Relaxed surfaces of B3N3Te6ScInSb2 (P3)

Miller indices refer to the conventional cell with roughly a = 4.3 Å, c = 24.6 Å. A slab's termination, or an adsorbate's site, needn't be the most stable one. Unless it was free, the lattice is the bulk crystal's, which may come from another functional.

A (0001) slab (3 B, 1 In, 3 N, 2 Sb, 1 Sc and 6 Te atoms), relaxed in r2SCAN+rVV10 with the first 10 atoms held:
16
Lattice="4.3145 0 0 -2.1573 3.7365 0 0 0 36.4533" pbc="T T F"
Sb 0 2.491 13.07
Te 2.157 1.246 14.738
B 1.438 0 18.236
N 2.876 0 18.228
B -0.719 1.245 18.236
N 0.719 1.246 18.228
N -1.438 2.491 18.228
B 1.438 2.491 18.236
Te 0 0 21.816
Sc 0 2.491 23.254
Te 0 2.491 7.457
Sb 2.157 1.246 9.139
Te 0 0 11.102
Te 2.157 1.246 24.939
In 2.157 1.246 27.652
Te 0 0 29.007

A (0001) slab (3 B, 1 In, 3 N, 2 Sb, 1 Sc and 6 Te atoms), relaxed in r2SCAN+rVV10 with the first 6 atoms held:
16
Lattice="4.3145 0 0 -2.1573 3.7365 0 0 0 36.119" pbc="T T F"
Sc 0 2.491 12.476
Te 2.157 1.246 14.155
In 2.157 1.246 16.876
Te 0 0 18.225
Te 0 2.491 21.381
Sb 2.157 1.246 23.068
B 1.438 0 7.458
N 2.876 0 7.456
B -0.719 1.246 7.458
N 0.719 1.246 7.456
N -1.438 2.491 7.456
B 1.438 2.491 7.458
Te 0 0 11.048
Te 0 0 25.027
Sb 0 2.491 26.991
Te 2.157 1.246 28.663
